Relaxed structures: C2/c Cu6Sn5(001) on P43212 SiO2(101)

2 cells of Cu6Sn5(001) on 1 of SiO2(101), with [010] along [010]; the film is strained by +4.3% and +3.9% in the plane and −3.6% along its normal. The learned potential PET-MAD placed the film on the substrate, for up to three pairs of terminations. DFT then relaxed up to 6 Å on each side of the interface, with the rest of the substrate held and the rest of the film rigid, and the same atoms of each slab alone.

The strained slab of C2/c Cu6Sn5(001) alone (36 Cu and 30 Sn atoms), relaxed in r2SCAN+rVV10:
66
Lattice="7.5179 0 0 0 11.4189 0 0 0 25.92" pbc="T T F"
Sn 5.072 4.355 6.398
Sn 1.313 10.066 6.411
Sn 3.808 0.668 7.026
Sn 0.049 6.378 7.025
Cu 2.511 5.234 7.263
Cu 6.272 10.938 7.266
Cu 6.04 2.056 7.939
Cu 2.282 7.764 7.94
Sn 1.015 3.136 8.154
Cu 3.614 3.128 8.214
Sn 4.772 8.847 8.153
Cu 7.371 8.834 8.215
Cu 6.347 4.474 8.887
Cu 2.589 10.183 8.894
Sn 0.226 0.065 9.295
Sn 3.985 5.773 9.292
Cu 4.989 0.022 9.392
Cu 1.232 5.731 9.391
Cu 2.663 1.188 9.67
Cu 6.42 6.901 9.666
Sn 4.995 2.551 10.376
Sn 1.236 8.259 10.376
Cu 2.473 3.684 10.579
Cu 6.232 9.392 10.578
Sn 7.475 4.68 11.343
Sn 3.718 10.391 11.347
Cu 6.25 0.322 11.635
Cu 2.491 6.032 11.635
Sn 1.236 1.655 11.904
Sn 4.995 7.364 11.904
Cu 6.205 2.698 12.657
Cu 2.446 8.407 12.657
Sn 3.723 3.825 12.99
Sn 7.482 9.534 12.99
Cu 6.075 5.19 13.549
Cu 2.316 10.899 13.549
Sn 4.743 0.708 13.973
Cu 7.451 0.703 13.972
Sn 0.984 6.417 13.973
Cu 3.692 6.413 13.972
Cu 2.322 1.919 14.411
Cu 6.081 7.629 14.411
Sn 0.008 3.307 14.993
Sn 3.767 9.017 14.993
Cu 2.415 4.425 15.303
Cu 6.174 10.134 15.303
Sn 4.939 5.475 16.096
Sn 1.18 11.185 16.096
Cu 6.289 1.083 16.275
Cu 2.53 6.792 16.275
Sn 3.865 2.464 16.442
Sn 0.106 8.173 16.442
Cu 6.315 3.452 17.325
Cu 2.556 9.161 17.325
Sn 1.325 4.614 17.834
Sn 5.084 10.324 17.834
Cu 2.738 0.143 18.214
Cu 6.497 5.852 18.214
Cu 5.024 1.482 18.528
Cu 1.265 7.191 18.528
Sn 0.213 1.425 18.649
Sn 3.972 7.135 18.649
Cu 2.607 2.533 18.768
Cu 6.366 8.243 18.768
Sn 4.645 4.077 19.358
Sn 0.886 9.786 19.358
